Relaxed structures: Pbca PdSe2(001) on P-3m1 Pr2O2Se(01-11)

4 cells of PdSe2(001) on 4 of Pr2O2Se(01-11), with [110] along [2-1-10]; the film is strained by −2.0% and −4.8% in the plane and +6.5% along its normal. The learned potential PET-MAD placed the film on the substrate, for up to three pairs of terminations. DFT then relaxed up to 6 Å on each side of the interface, with the rest of the substrate held and the rest of the film rigid, and the same atoms of each slab alone.

The interface (48 O, 48 Pd, 48 Pr and 120 Se atoms), relaxed in r2SCAN+rVV10:
264
Lattice="-8.0568 0 0 0 -15.7889 0 0 0 56" pbc="T T F"
O -4.031 -12.504 7.098
O -0.003 -12.504 7.098
O -6.046 -4.61 7.098
O -2.017 -4.61 7.098
Se -6.045 -8.103 7.607
Se -2.017 -8.103 7.607
Se -4.031 -0.208 7.607
Se -0.002 -0.208 7.607
Pr -6.048 -13.572 7.652
Pr -2.02 -13.572 7.652
Pr -4.034 -5.677 7.652
Pr -0.005 -5.677 7.652
Pr -4.031 -10.42 8.04
Pr -0.002 -10.42 8.04
Pr -6.045 -2.526 8.04
Pr -2.017 -2.526 8.04
O -6.043 -11.442 8.825
O -2.015 -11.442 8.825
O -4.029 -3.548 8.825
O 0 -3.548 8.825
O -6.044 -14.087 10.013
O -2.016 -14.087 10.013
O -4.03 -6.193 10.013
O -0.002 -6.193 10.013
Pr -4.032 -15.165 10.78
Pr -0.004 -15.165 10.78
Pr -6.046 -7.271 10.78
Pr -2.018 -7.271 10.78
Se -4.03 -9.601 10.961
Se -0.002 -9.601 10.961
Se -6.045 -1.707 10.961
Se -2.016 -1.707 10.961
Pr -6.043 -11.954 11.138
Pr -2.015 -11.954 11.138
Pr -4.029 -4.06 11.138
Pr -0.001 -4.06 11.138
O -4.028 -13.029 11.897
O 0 -13.029 11.897
O -6.043 -5.135 11.897
O -2.014 -5.135 11.897
O -4.028 -15.651 13.198
O 0 -15.651 13.198
O -6.043 -7.757 13.198
O -2.014 -7.757 13.198
Pr -4.028 -8.821 13.97
Pr 0 -8.821 13.97
Pr -6.043 -0.927 13.97
Pr -2.014 -0.927 13.97
Se -6.043 -11.164 14.113
Se -2.014 -11.164 14.113
Se -4.028 -3.269 14.113
Se 0 -3.269 14.113
Pr -4.028 -13.506 14.255
Pr 0 -13.506 14.255
Pr -6.043 -5.611 14.255
Pr -2.014 -5.611 14.255
O -6.043 -14.571 15.027
O -2.014 -14.571 15.027
O -4.028 -6.676 15.027
O 0 -6.676 15.027
O -4.028 -9.298 16.328
O 0 -9.298 16.328
O -6.043 -1.404 16.328
O -2.014 -1.404 16.328
Pr -6.043 -10.363 17.1
Pr -2.014 -10.363 17.1
Pr -4.028 -2.469 17.1
Pr 0 -2.469 17.1
Se -4.028 -12.705 17.242
Se 0 -12.705 17.242
Se -6.043 -4.811 17.242
Se -2.014 -4.811 17.242
Pr -6.043 -15.048 17.385
Pr -2.014 -15.048 17.385
Pr -4.028 -7.153 17.385
Pr 0 -7.153 17.385
O -6.043 -8.218 18.156
O -2.014 -8.218 18.156
O -4.028 -0.324 18.156
O 0 -0.324 18.156
O -6.032 -10.828 19.458
O -2.005 -10.824 19.46
O -8.049 -2.93 19.459
O -4.035 -2.929 19.464
Pr -8.051 -11.898 20.197
Pr -4.017 -11.893 20.198
Pr -6.042 -4.001 20.214
Pr -2.01 -4.002 20.187
Se -2.012 -14.25 20.373
Se -6.038 -14.248 20.36
Se -8.048 -6.351 20.374
Se -4.021 -6.351 20.361
Pr -6.032 -8.691 20.541
Pr -8.051 -0.796 20.544
Pr -2.001 -8.687 20.552
Pr -4.037 -0.794 20.555
O -8.041 -9.756 21.295
O -4.013 -9.752 21.303
O -6.049 -1.863 21.329
O -2.015 -1.851 21.276
O -8.046 -12.441 22.491
O -4.012 -12.427 22.493
O -6.038 -4.537 22.516
O -2.008 -4.54 22.48
Pr -6.033 -13.437 23.261
Pr -2.022 -13.45 23.281
Pr -4.004 -5.559 23.261
Pr -8.046 -5.541 23.298
Pr -8.017 -10.305 23.613
Pr -4.007 -10.288 23.627
Se -6 -7.87 23.616
Pr -2.028 -2.404 23.586
Se -4.053 -15.76 23.705
Se -0.021 -15.745 23.662
Se -1.975 -7.861 23.671
Pr -6.055 -2.409 23.663
O -6.008 -11.325 24.191
O -1.978 -11.333 24.178
O -4.029 -3.443 24.198
O -0.027 -3.43 24.203
Se -6.48 -5.848 26.494
Se -3.275 -4.997 26.507
Se -6.407 -13.715 26.585
Se -3.251 -12.876 26.583
Se -7.328 -8.971 26.587
Se -7.298 -1.078 26.588
Se -2.501 -9.78 26.664
Se -2.368 -1.882 26.699
Pd -5.304 -15.744 27.349
Pd -5.326 -7.842 27.339
Pd -5.327 -3.914 27.321
Pd -1.256 -15.722 27.444
Pd -5.306 -11.767 27.431
Pd -1.294 -11.774 27.43
Pd -1.304 -7.838 27.379
Pd -1.28 -3.91 27.416
Se -3.345 -6.72 28.146
Se -3.321 -14.63 28.178
Se -0.117 -13.766 28.175
Se -7.365 -10.678 28.242
Se -0.129 -5.917 28.169
Se -7.328 -2.834 28.238
Se -4.216 -1.967 28.169
Se -4.228 -9.803 28.306
Se -6.168 -15.74 30.67
Se -5.322 -12.636 30.688
Se -2.14 -11.794 30.672
Se -1.294 -8.685 30.686
Se -6.172 -7.842 30.676
Se -5.321 -4.741 30.686
Se -2.14 -3.9 30.669
Se -1.294 -0.792 30.685
Pd -7.308 -13.742 31.486
Pd -3.284 -13.738 31.483
Pd -7.312 -9.79 31.483
Pd -3.28 -9.794 31.486
Pd -7.308 -5.847 31.486
Pd -3.284 -5.843 31.483
Pd -7.312 -1.896 31.483
Pd -3.28 -1.9 31.486
Se -4.44 -15.681 32.299
Se -1.245 -14.843 32.286
Se -0.411 -11.734 32.299
Se -5.273 -10.896 32.286
Se -4.44 -7.786 32.299
Se -1.245 -6.949 32.286
Se -0.411 -3.839 32.299
Se -5.273 -3.002 32.286
Se -6.448 -13.709 34.784
Se -3.257 -12.873 34.8
Se -2.42 -9.762 34.784
Se -7.286 -8.926 34.8
Se -6.448 -5.815 34.784
Se -3.257 -4.979 34.8
Se -2.42 -1.868 34.784
Se -7.286 -1.032 34.8
Pd -5.295 -15.716 35.601
Pd -1.265 -15.713 35.603
Pd -5.294 -11.766 35.603
Pd -1.266 -11.768 35.601
Pd -5.295 -7.821 35.601
Pd -1.265 -7.819 35.603
Pd -5.294 -3.872 35.603
Pd -1.266 -3.874 35.601
Se -3.306 -14.609 36.409
Se -0.108 -13.773 36.42
Se -7.334 -10.662 36.409
Se -4.137 -9.826 36.42
Se -3.306 -6.715 36.409
Se -0.108 -5.879 36.42
Se -7.334 -2.768 36.409
Se -4.137 -1.931 36.42
Se -6.156 -15.746 38.911
Se -5.322 -12.633 38.927
Se -2.128 -11.799 38.911
Se -1.294 -8.685 38.927
Se -6.156 -7.852 38.911
Se -5.322 -4.738 38.927
Se -2.128 -3.905 38.911
Se -1.294 -0.791 38.927
Pd -7.308 -13.742 39.734
Pd -3.284 -13.738 39.731
Pd -7.312 -9.79 39.731
Pd -3.28 -9.794 39.734
Pd -7.308 -5.847 39.734
Pd -3.284 -5.843 39.731
Pd -7.312 -1.896 39.731
Pd -3.28 -1.9 39.734
Se -4.44 -15.681 40.547
Se -1.245 -14.843 40.534
Se -0.411 -11.734 40.547
Se -5.273 -10.896 40.534
Se -4.44 -7.786 40.547
Se -1.245 -6.949 40.534
Se -0.411 -3.839 40.547
Se -5.273 -3.002 40.534
Se -6.448 -13.709 43.032
Se -3.257 -12.873 43.047
Se -2.42 -9.762 43.032
Se -7.286 -8.926 43.047
Se -6.448 -5.815 43.032
Se -3.257 -4.979 43.047
Se -2.42 -1.868 43.032
Se -7.286 -1.032 43.047
Pd -5.295 -15.716 43.849
Pd -1.266 -11.768 43.849
Pd -5.295 -7.821 43.849
Pd -1.266 -3.874 43.849
Pd -1.265 -15.713 43.851
Pd -5.294 -11.766 43.851
Pd -1.265 -7.819 43.851
Pd -5.294 -3.872 43.851
Se -3.3 -14.6 44.644
Se -7.329 -10.652 44.644
Se -3.3 -6.705 44.644
Se -7.329 -2.758 44.644
Se -0.111 -13.765 44.652
Se -4.14 -9.818 44.652
Se -0.111 -5.871 44.652
Se -4.14 -1.924 44.652
Se -6.157 -15.723 47.182
Se -5.307 -12.615 47.191
Se -2.128 -11.776 47.182
Se -1.279 -8.668 47.191
Se -6.157 -7.829 47.182
Se -5.307 -4.721 47.191
Se -2.128 -3.882 47.182
Se -1.279 -0.774 47.191
Pd -7.313 -13.719 47.964
Pd -3.268 -13.738 47.96
Pd -7.296 -9.791 47.96
Pd -3.284 -9.771 47.964
Pd -7.313 -5.824 47.964
Pd -3.268 -5.844 47.96
Pd -7.296 -1.897 47.96
Pd -3.284 -1.877 47.964
Se -4.427 -15.667 48.797
Se -1.232 -14.836 48.789
Se -0.398 -11.72 48.797
Se -5.26 -10.889 48.789
Se -4.427 -7.773 48.797
Se -1.232 -6.942 48.789
Se -0.398 -3.826 48.797
Se -5.26 -2.994 48.789

The strained slab of Pbca PdSe2(001) alone (48 Pd and 96 Se atoms), relaxed in r2SCAN+rVV10:
144
Lattice="-8.0568 0 0 0 -15.7889 0 0 0 35.84" pbc="T T F"
Se -6.392 -13.645 6.805
Se -3.207 -12.807 6.816
Se -2.364 -9.698 6.805
Se -7.235 -8.86 6.816
Se -6.392 -5.751 6.805
Se -3.207 -4.913 6.816
Se -2.364 -1.803 6.805
Se -7.235 -0.966 6.816
Pd -1.215 -15.666 7.653
Pd -5.267 -15.644 7.654
Pd -5.244 -11.719 7.653
Pd -1.238 -11.697 7.654
Pd -1.215 -7.772 7.653
Pd -5.267 -7.75 7.654
Pd -5.244 -3.825 7.653
Pd -1.238 -3.803 7.654
Se -3.26 -14.545 8.42
Se -0.074 -13.704 8.427
Se -7.289 -10.598 8.42
Se -4.103 -9.757 8.427
Se -3.26 -6.651 8.42
Se -0.074 -5.809 8.427
Se -7.289 -2.704 8.42
Se -4.103 -1.862 8.427
Se -6.139 -15.673 10.924
Se -5.293 -12.567 10.939
Se -2.11 -11.726 10.924
Se -1.265 -8.62 10.939
Se -6.139 -7.779 10.924
Se -5.293 -4.673 10.939
Se -2.11 -3.832 10.924
Se -1.265 -0.726 10.939
Pd -7.28 -13.675 11.743
Pd -3.255 -13.671 11.74
Pd -7.283 -9.724 11.74
Pd -3.251 -9.728 11.743
Pd -7.28 -5.781 11.743
Pd -3.255 -5.777 11.74
Pd -7.283 -1.829 11.74
Pd -3.251 -1.833 11.743
Se -1.216 -14.777 12.543
Se -5.245 -10.83 12.543
Se -1.216 -6.882 12.543
Se -5.245 -2.935 12.543
Se -4.411 -15.614 12.555
Se -0.383 -11.667 12.555
Se -4.411 -7.72 12.555
Se -0.383 -3.773 12.555
Se -6.419 -13.643 15.041
Se -2.391 -9.696 15.041
Se -6.419 -5.748 15.041
Se -2.391 -1.801 15.041
Se -3.229 -12.807 15.056
Se -7.257 -8.86 15.056
Se -3.229 -4.912 15.056
Se -7.257 -0.965 15.056
Pd -5.266 -15.649 15.858
Pd -1.236 -15.647 15.86
Pd -5.265 -11.7 15.86
Pd -1.238 -11.702 15.858
Pd -5.266 -7.755 15.858
Pd -1.236 -7.752 15.86
Pd -5.265 -3.805 15.86
Pd -1.238 -3.807 15.858
Se -3.277 -14.543 16.665
Se -0.08 -13.706 16.676
Se -7.306 -10.595 16.665
Se -4.108 -9.759 16.676
Se -3.277 -6.648 16.665
Se -0.08 -5.812 16.676
Se -7.306 -2.701 16.665
Se -4.108 -1.865 16.676
Se -6.127 -15.68 19.167
Se -5.293 -12.566 19.183
Se -2.099 -11.733 19.167
Se -1.265 -8.619 19.183
Se -6.127 -7.785 19.167
Se -5.293 -4.672 19.183
Se -2.099 -3.838 19.167
Se -1.265 -0.724 19.183
Pd -7.28 -13.675 19.991
Pd -3.255 -13.671 19.988
Pd -7.283 -9.724 19.988
Pd -3.251 -9.728 19.991
Pd -7.28 -5.781 19.991
Pd -3.255 -5.777 19.988
Pd -7.283 -1.829 19.988
Pd -3.251 -1.833 19.991
Se -4.411 -15.614 20.803
Se -1.216 -14.777 20.791
Se -0.383 -11.667 20.803
Se -5.245 -10.83 20.791
Se -4.411 -7.72 20.803
Se -1.216 -6.882 20.791
Se -0.383 -3.773 20.803
Se -5.245 -2.935 20.791
Se -6.419 -13.643 23.289
Se -3.229 -12.807 23.304
Se -2.391 -9.696 23.289
Se -7.257 -8.86 23.304
Se -6.419 -5.748 23.289
Se -3.229 -4.912 23.304
Se -2.391 -1.801 23.289
Se -7.257 -0.965 23.304
Pd -5.266 -15.649 24.106
Pd -1.236 -15.647 24.108
Pd -5.265 -11.7 24.108
Pd -1.238 -11.702 24.106
Pd -5.266 -7.755 24.106
Pd -1.236 -7.752 24.108
Pd -5.265 -3.805 24.108
Pd -1.238 -3.807 24.106
Se -3.272 -14.533 24.9
Se -0.083 -13.699 24.909
Se -7.3 -10.586 24.9
Se -4.111 -9.752 24.909
Se -3.272 -6.639 24.9
Se -0.083 -5.804 24.909
Se -7.3 -2.691 24.9
Se -4.111 -1.857 24.909
Se -6.128 -15.657 27.439
Se -5.279 -12.549 27.448
Se -2.1 -11.709 27.439
Se -1.25 -8.601 27.448
Se -6.128 -7.762 27.439
Se -5.279 -4.654 27.448
Se -2.1 -3.815 27.439
Se -1.25 -0.707 27.448
Pd -7.284 -13.652 28.221
Pd -3.239 -13.672 28.217
Pd -7.268 -9.725 28.217
Pd -3.256 -9.705 28.221
Pd -7.284 -5.758 28.221
Pd -3.239 -5.777 28.217
Pd -7.268 -1.83 28.217
Pd -3.256 -1.81 28.221
Se -1.203 -14.769 29.045
Se -5.232 -10.822 29.045
Se -1.203 -6.875 29.045
Se -5.232 -2.928 29.045
Se -4.398 -15.601 29.054
Se -0.37 -11.653 29.054
Se -4.398 -7.706 29.054
Se -0.37 -3.759 29.054
